Relaxed structures: I4/mcm Mo2B(001) on F-43m GaP(100)

1 cell of Mo2B(001) on 2 of GaP(100), with [100] along [001]; the film is strained by −1.8% and −1.8% in the plane and +1.5% along its normal. The learned potential PET-MAD placed the film on the substrate, for up to three pairs of terminations. DFT then relaxed up to 6 Å on each side of the interface, with the rest of the substrate held and the rest of the film rigid, and the same atoms of each slab alone.

The interface (10 B, 14 Ga, 20 Mo and 14 P atoms), relaxed in r2SCAN+rVV10:
58
Lattice="3.8427 3.8427 0 -3.8427 3.8427 0 0 0 44.8" pbc="T T F"
P -1.919 3.831 6.999
Ga -3.376 3.841 8.692
Ga -0.467 3.842 8.696
P 0.002 1.92 9.974
P 0 5.765 9.974
Ga 1.923 1.947 11.354
Ga 1.922 5.737 11.352
P -1.922 3.842 12.696
P 1.921 3.842 12.723
Ga 0 0 14.062
Ga 0 3.843 14.062
P 0 1.921 15.421
P 0 5.764 15.421
Ga -1.921 1.921 16.78
Ga 1.921 1.921 16.78
P -1.921 3.843 18.138
P 1.921 3.843 18.138
Ga 0 0 19.497
Ga 0 3.843 19.497
P -0.001 1.921 20.826
P 0 5.764 20.884
Ga -1.875 1.916 22.217
Ga 1.873 1.926 22.217
P -1.922 3.843 23.583
P 1.922 3.842 23.574
Ga -0.013 4.135 24.935
Ga 0.015 7.391 24.939
P -0.012 1.922 25.991
B -0.013 5.761 26.568
Mo 0.583 3.796 27.534
Mo 3.236 3.885 27.533
Mo -1.876 2.498 27.551
Mo -1.991 5.184 27.552
B -0.013 5.762 28.574
B -0.013 1.919 28.922
Mo 1.97 2.518 29.905
Mo -3.248 3.787 29.911
Mo -0.621 3.893 29.912
Mo 1.847 5.163 29.904
B -0.013 1.919 30.936
B -0.014 5.761 31.299
Mo -1.857 2.528 32.318
Mo 0.599 3.763 32.321
Mo 3.218 3.919 32.317
Mo -2.013 5.149 32.319
B -0.014 5.761 33.306
B -0.014 1.918 33.738
Mo 1.975 2.526 34.733
Mo -3.248 3.771 34.734
Mo -0.623 3.907 34.734
Mo 1.84 5.152 34.733
B -0.014 1.917 35.747
B -0.014 5.761 36.066
Mo -1.871 2.502 37.091
Mo 0.572 3.776 37.091
Mo 3.238 3.904 37.092
Mo -2.002 5.168 37.092
B -0.018 5.759 37.828

The strained slab of I4/mcm Mo2B(001) alone (10 B and 20 Mo atoms), relaxed in r2SCAN+rVV10:
30
Lattice="3.8427 3.8427 0 -3.8427 3.8427 0 0 0 25.6" pbc="T T F"
B -0.016 5.761 7.264
Mo -1.873 2.514 8.027
Mo 0.579 3.776 8.027
Mo 3.231 3.904 8.027
Mo -2.002 5.165 8.027
B -0.016 5.761 9.08
B -0.016 1.919 9.376
Mo 1.966 2.515 10.389
Mo -3.263 3.78 10.388
Mo -0.612 3.9 10.389
Mo 1.845 5.165 10.388
B -0.016 1.919 11.41
B -0.017 5.761 11.798
Mo -1.86 2.528 12.799
Mo 0.596 3.763 12.802
Mo 3.215 3.919 12.798
Mo -2.016 5.149 12.8
B -0.016 5.761 13.787
B -0.017 1.918 14.219
Mo 1.972 2.526 15.214
Mo -3.251 3.771 15.216
Mo -0.626 3.907 15.215
Mo 1.838 5.152 15.214
B -0.017 1.917 16.228
B -0.017 5.761 16.547
Mo -1.874 2.502 17.573
Mo 0.569 3.776 17.572
Mo 3.235 3.903 17.574
Mo -2.005 5.168 17.574
B -0.021 5.759 18.31

The strained slab of I4/mcm Mo2B(001) alone (10 B and 20 Mo atoms), relaxed in r2SCAN+rVV10:
30
Lattice="3.8427 3.8427 0 -3.8427 3.8427 0 0 0 24" pbc="T T F"
Mo 0.354 0.408 6.878
Mo -0.823 2.828 6.878
Mo 1.597 4.006 6.878
Mo -1.067 5.428 6.878
B 0.976 6.05 7.74
B 0.976 2.207 8.202
Mo -1.014 1.608 9.196
Mo -2.268 4.06 9.195
Mo 0.377 4.196 9.196
Mo -0.877 6.649 9.196
B 0.976 2.207 10.235
B 0.976 6.049 10.595
Mo -0.884 2.82 11.611
Mo 1.59 4.066 11.611
Mo -3.48 4.19 11.611
Mo -1.008 5.435 11.611
B 0.976 6.049 12.619
B 0.976 2.207 12.96
Mo -0.988 1.605 14.015
Mo -2.267 4.084 14.015
Mo 0.374 4.171 14.015
Mo -0.901 6.65 14.014
B 0.977 2.206 15.172
B 0.977 6.05 15.278
Mo -0.942 2.816 16.394
Mo -3.478 4.133 16.395
Mo 1.587 4.125 16.393
Mo -0.949 5.438 16.394
B 0.976 2.206 17.108
B 0.975 6.048 17.127

The interface (10 B, 14 Ga, 20 Mo and 14 P atoms), relaxed in r2SCAN+rVV10:
58
Lattice="3.8427 3.8427 0 -3.8427 3.8427 0 0 0 43.2" pbc="T T F"
Ga 1.922 1.923 7.108
P -1.916 3.591 7.239
P 1.925 4.096 7.238
Ga -3.838 3.842 8.685
Ga 0.003 3.841 8.686
P 0.007 1.92 10.07
P -0.002 5.763 10.069
Ga -1.92 1.922 11.418
Ga -1.917 5.763 11.425
P -1.921 3.843 12.778
P 1.921 3.843 12.778
Ga 0 0 14.137
Ga 0 3.843 14.137
P 0 1.921 15.496
P 0 5.764 15.496
Ga -1.921 1.921 16.854
Ga 1.921 1.921 16.854
P -1.921 3.843 18.213
P 1.921 3.843 18.213
Ga 0.001 3.875 19.555
Ga -0.001 7.645 19.578
P 0.007 1.934 20.858
P 0.012 5.737 20.991
Ga -1.808 1.937 22.305
Ga 1.839 1.873 22.289
P -2.239 3.784 23.725
P 2.149 3.78 23.721
Ga 0.131 4.928 24.203
Mo -0.085 7.084 25.571
Mo -1.392 1.854 25.794
Mo 1.06 3.08 25.927
Mo -1.533 4.411 25.996
B 0.471 5.151 26.801
B 0.424 1.24 27.136
Mo -2.776 3.126 28.174
Mo -0.162 3.261 28.226
Mo 2.325 4.513 28.154
Mo -1.405 5.77 28.218
B 0.465 1.265 29.226
B 0.474 5.112 29.581
Mo -1.399 1.876 30.6
Mo 1.086 3.132 30.621
Mo -1.516 4.496 30.597
Mo -0.152 7.096 30.6
B 0.46 5.112 31.617
B 0.46 1.27 31.957
Mo -2.783 3.146 33.013
Mo -0.142 3.234 33.012
Mo 2.339 4.511 33.013
Mo -1.417 5.713 33.011
B 0.461 1.268 34.17
B 0.461 5.112 34.276
Mo -1.458 1.879 35.392
Mo 1.071 3.187 35.391
Mo -1.465 4.5 35.392
Mo -0.151 7.039 35.393
B 0.46 1.269 36.106
B 0.459 5.111 36.125
